Relaxed surfaces of TaHf3Ru4 (Im-3m)

Miller indices refer to the conventional cell with roughly a = 6.4 Å. A slab's termination, or an adsorbate's site, needn't be the most stable one. Unless it was free, the lattice is the bulk crystal's, which may come from another functional.

A (110) slab (9 Hf, 12 Ru and 3 Ta atoms), relaxed in r2SCAN with the first 8 atoms held:
24
Lattice="5.5564 0 0 -1.8521 5.2386 0 0 0 26.3419" pbc="T T F"
Ta 0 0 12.037
Ru 2.778 0 12.037
Ru -0.926 2.619 12.037
Hf 1.852 2.619 12.037
Ru 0.926 1.31 14.305
Hf 3.704 1.31 14.305
Hf 0 3.929 14.305
Ru 2.778 3.929 14.305
Hf 0 0 7.348
Ru 2.778 0 7.642
Ru -0.926 2.619 7.642
Ta 1.852 2.619 7.563
Hf 3.725 1.295 9.722
Hf -0.02 3.943 9.722
Ru 0.927 1.311 9.773
Ru 2.777 3.927 9.773
Hf 0 0 16.607
Ru 2.778 0 16.562
Ru -0.926 2.619 16.562
Ta 1.852 2.619 16.651
Ru 0.947 1.339 18.65
Ru 2.757 3.899 18.65
Hf 3.71 1.306 18.924
Hf -0.006 3.933 18.924

A (211) slab (12 Hf, 16 Ru and 4 Ta atoms), relaxed in r2SCAN with the first 16 atoms held:
32
Lattice="5.5564 0 0 0 9.0735 0 0 0 24.1675" pbc="T T F"
Hf 0 0 10.119
Ru 2.778 0 10.119
Ta 0 4.537 10.119
Ru 2.778 4.537 10.119
Ru 0.926 2.268 11.429
Hf 3.704 2.268 11.429
Ru 0.926 6.805 11.429
Hf 3.704 6.805 11.429
Ta 1.852 0 12.739
Ru 4.63 0 12.739
Hf 1.852 4.537 12.739
Ru 4.63 4.537 12.739
Hf 0 2.268 14.048
Ru 2.778 2.268 14.048
Hf 0 6.805 14.048
Ru 2.778 6.805 14.048
Hf 3.649 4.537 7.591
Ru 1.02 0 7.712
Ta 3.622 0 7.711
Ru 0.878 4.537 7.817
Hf 1.757 2.265 8.701
Hf 1.757 6.809 8.701
Ru 4.479 2.244 8.847
Ru 4.479 6.83 8.847
Ru 1.086 0 15.263
Ru 1.083 4.537 15.326
Ta 3.747 4.537 15.407
Hf 3.797 0 15.481
Ru 4.548 2.389 16.411
Ru 4.548 6.684 16.411
Hf 1.916 2.302 16.607
Hf 1.916 6.771 16.607

A (100) slab (12 Hf, 16 Ru and 4 Ta atoms), relaxed in r2SCAN:
32
Lattice="6.4159 0 0 0 6.4159 0 0 0 27.8319" pbc="T T F"
Ru 4.923 1.493 7.785
Ru 1.493 4.923 7.785
Hf 3.208 0 9.024
Hf 0 3.208 9.024
Hf 3.208 3.208 9.045
Ta 0 0 9.133
Ru 1.601 1.601 10.671
Ru 4.786 1.63 10.737
Ru 1.63 4.786 10.737
Ru 4.815 4.815 10.671
Hf 0 0 12.317
Hf 3.208 0 12.299
Hf 0 3.208 12.299
Ta 3.208 3.208 12.306
Ru 1.611 1.611 13.905
Ru 4.819 1.597 13.927
Ru 1.597 4.819 13.927
Ru 4.805 4.805 13.905
Ta 0 0 15.526
Hf 3.208 0 15.533
Hf 0 3.208 15.533
Hf 3.208 3.208 15.515
Ru 1.578 1.578 17.095
Ru 4.838 4.838 17.095
Ru 4.809 1.607 17.161
Ru 1.607 4.809 17.161
Ta 3.208 3.208 18.699
Hf 0 0 18.787
Hf 3.208 0 18.808
Hf 0 3.208 18.808
Ru 1.715 1.715 20.047
Ru 4.701 4.701 20.047

A (321) slab (18 Hf, 24 Ru and 6 Ta atoms), relaxed in r2SCAN with the first 16 atoms held:
48
Lattice="5.5564 0 0 -1.8521 13.86 0 0 0 24.431" pbc="T T F"
Ru 0.926 3.465 10.929
Hf 3.704 3.465 10.929
Hf 0 10.395 10.929
Ru 2.778 10.395 10.929
Hf 1.852 0.99 11.787
Ru 4.63 0.99 11.787
Ru 0.926 7.92 11.787
Ta 3.704 7.92 11.787
Hf 1.852 5.445 12.644
Ru 4.63 5.445 12.644
Ru 0.926 12.375 12.644
Hf 3.704 12.375 12.644
Ta 0 2.97 13.502
Ru 2.778 2.97 13.502
Ru -0.926 9.9 13.502
Hf 1.852 9.9 13.502
Hf 3.657 6.392 7.57
Hf -0.017 13.366 7.594
Ru 1.08 6.187 7.746
Ru 2.877 13.239 7.791
Hf 3.708 10.81 8.297
Ta 1.874 3.918 8.413
Ru 4.505 4.042 8.501
Ru 0.889 11.004 8.541
Hf -0.08 1.528 9.065
Hf 1.75 8.434 9.072
Ru 2.684 1.462 9.261
Ru -1.056 8.366 9.326
Ta 1.869 12.863 10.038
Hf -0.005 5.936 10.068
Ru 2.768 5.963 10.119
Ru -0.929 12.882 10.097
Ru 0.94 0.509 14.315
Ru 2.791 7.436 14.333
Hf 3.699 0.494 14.357
Hf -0.032 7.447 14.373
Ru 1.041 5.005 15.173
Ru 2.894 11.906 15.167
Ta 0.069 11.848 15.298
Hf 3.806 4.922 15.369
Ru 4.726 2.423 15.847
Ru 0.975 9.374 15.908
Hf 1.871 2.523 16.124
Hf 3.723 9.529 16.184
Ru 0.785 13.848 16.642
Ta 1.926 6.999 16.69
Ru 4.414 7.083 16.729
Hf -1.802 13.829 16.82

A (431) slab (27 Hf, 36 Ru and 9 Ta atoms), relaxed in r2SCAN with the first 28 atoms held:
72
Lattice="5.5564 0 0 1.8521 18.888 0 0 0 26.3244" pbc="T T F"
Hf 1.852 4.722 11.275
Ru 4.63 4.722 11.275
Ru 2.778 14.166 11.275
Hf 5.556 14.166 11.275
Ru 2.778 2.179 11.904
Ta 5.556 2.179 11.904
Hf 3.704 11.623 11.904
Ru 6.482 11.623 11.904
Hf 1.852 9.081 12.533
Ru 4.63 9.081 12.533
Ru 2.778 18.525 12.533
Hf 5.556 18.525 12.533
Ru 2.778 6.538 13.162
Hf 5.556 6.538 13.162
Ta 3.704 15.982 13.162
Ru 6.482 15.982 13.162
Ru 0.926 3.996 13.791
Hf 3.704 3.996 13.791
Hf 1.852 13.44 13.791
Ru 4.63 13.44 13.791
Hf 1.852 1.453 14.42
Ru 4.63 1.453 14.42
Ru 2.778 10.897 14.42
Ta 5.556 10.897 14.42
Ru 0.926 8.354 15.05
Hf 3.704 8.354 15.05
Hf 1.852 17.798 15.05
Ru 4.63 17.798 15.05
Hf 5.535 0.993 7.567
Ru 2.97 0.786 7.73
Hf 1.845 7.989 8.229
Ta 5.598 17.347 8.206
Ru 2.713 17.444 8.298
Ru 4.747 7.841 8.411
Hf 3.683 14.829 8.642
Hf 5.566 5.376 8.685
Ru 6.481 14.851 8.927
Ru 2.755 5.545 8.958
Hf 3.616 2.924 9.238
Ta 1.843 12.371 9.43
Ru 0.803 2.835 9.494
Ru 4.546 12.422 9.534
Hf 5.482 9.882 9.863
Hf 1.852 0.342 10.009
Ru 4.632 0.356 10.076
Ru 2.684 9.811 10.057
Ta 3.724 7.269 10.609
Hf 1.862 16.67 10.635
Ru 0.924 7.274 10.681
Ru 4.626 16.687 10.674
Ru 2.787 15.271 15.642
Ta 1.865 5.833 15.74
Ru 4.641 5.814 15.661
Hf 5.521 15.269 15.695
Ru 2.781 3.295 16.262
Hf 5.547 3.277 16.317
Ru 6.591 12.757 16.266
Hf 3.797 12.665 16.457
Ru 4.712 10.146 16.714
Ru 1.031 0.758 16.889
Ta 3.757 0.687 17.021
Hf 1.878 10.203 17.008
Ru 2.774 7.573 17.373
Ru 6.522 17.058 17.392
Hf 5.574 7.664 17.623
Hf 3.717 17.177 17.69
Ru 0.962 5.063 17.989
Ta 1.914 14.622 17.959
Ru 4.405 14.693 18.002
Hf 3.705 5.123 18.256
Ru 4.458 2.557 18.538
Hf 1.874 2.523 18.724

A (211) slab (12 Hf, 16 Ru and 4 Ta atoms), relaxed in r2SCAN:
32
Lattice="5.5564 0 0 0 9.0735 0 0 0 25.4772" pbc="T T F"
Hf 5.524 2.226 7.621
Ru 2.954 2.145 7.826
Hf 3.682 4.585 8.735
Ta 3.714 9.065 8.886
Ru 0.828 0.119 8.962
Ru 0.85 4.44 9.008
Hf 1.773 6.822 9.909
Ru 4.55 6.82 10.121
Hf 1.864 2.277 10.168
Ru 4.614 2.289 10.196
Ru 2.807 4.558 11.409
Ta 5.543 4.566 11.364
Hf 0.014 9.068 11.448
Ru 2.797 9.067 11.433
Ru 0.935 6.801 12.695
Hf 3.679 6.814 12.671
Ru 0.917 2.264 12.782
Hf 3.73 2.277 12.806
Hf 1.838 4.531 14.029
Ru 4.611 4.53 14.045
Ta 1.865 0.029 14.114
Ru 4.602 0.021 14.068
Ru 2.794 6.825 15.282
Hf 5.545 6.814 15.309
Ru 2.859 2.283 15.356
Hf 0.079 2.285 15.568
Ru 1.024 4.655 16.515
Ru 1.002 8.977 16.469
Ta 3.694 4.528 16.592
Hf 3.727 0.049 16.742
Ru 4.455 6.682 17.651
Hf 1.885 6.763 17.856
